Relaxed structures from a DFT study of gaseous Nb(NtBu)Br2; name: dibromo(tert-butylimido)niobium

They can include metastable forms and fragments. An ion may have rearranged or come apart. Learned potentials proposed many of the starting structures.

The neutral form of Nb(NtBu)Br2 (2 Br, 4 C, 9 H, 1 N and 1 Nb atoms, doublet), relaxed in ωB97X-D3(BJ):
17
pbc="F F F"
Nb 0.632 -2.66 0.664
C 1.162 1.164 0.112
C -0.107 0.327 -0.094
C -1.23 0.803 0.835
C -0.552 0.368 -1.561
N 0.212 -1.048 0.242
H 0.966 2.219 -0.136
H 1.496 1.107 1.159
H 1.975 0.798 -0.534
H -2.129 0.181 0.703
H -1.494 1.849 0.613
H -0.914 0.735 1.887
H 0.248 -0.006 -2.218
H -1.446 -0.257 -1.711
H -0.796 1.401 -1.858
Br 0.008 -3.212 2.975
Br 1.967 -3.768 -1.077

The cation of Nb(NtBu)Br2 (2 Br, 4 C, 9 H, 1 N and 1 Nb atoms, charge +1, singlet), relaxed in ωB97X-D3(BJ):
17
pbc="F F F"
Nb 0.407 -2.78 0.381
C 1.258 0.9 -0.16
C -0.133 0.26 -0.214
C -1.023 0.724 0.944
C -0.808 0.478 -1.574
N 0.055 -1.186 -0.057
H 1.158 1.989 -0.278
H 1.746 0.702 0.806
H 1.9 0.523 -0.97
H -2.003 0.225 0.916
H -1.185 1.808 0.861
H -0.545 0.521 1.914
H -0.176 0.106 -2.394
H -1.788 -0.021 -1.615
H -0.966 1.556 -1.726
Br -0.656 -3.029 2.486
Br 2.759 -2.774 0.678

The anion of Nb(NtBu)Br2 (2 Br, 4 C, 9 H, 1 N and 1 Nb atoms, charge -1, triplet), relaxed in ωB97X-D3(BJ):
17
pbc="F F F"
Nb 0.362 -2.425 1.408
C 1.233 1.161 -0.075
C -0.05 0.321 -0.188
C -1.232 1.093 0.424
C -0.339 0.013 -1.667
N 0.132 -0.911 0.526
H 1.135 2.122 -0.612
H 1.454 1.367 0.985
H 2.084 0.604 -0.496
H -2.149 0.487 0.36
H -1.402 2.053 -0.097
H -1.036 1.295 1.489
H 0.496 -0.558 -2.101
H -1.248 -0.604 -1.751
H -0.483 0.939 -2.253
Br -0.466 -2.568 3.84
Br 1.509 -4.39 0.207
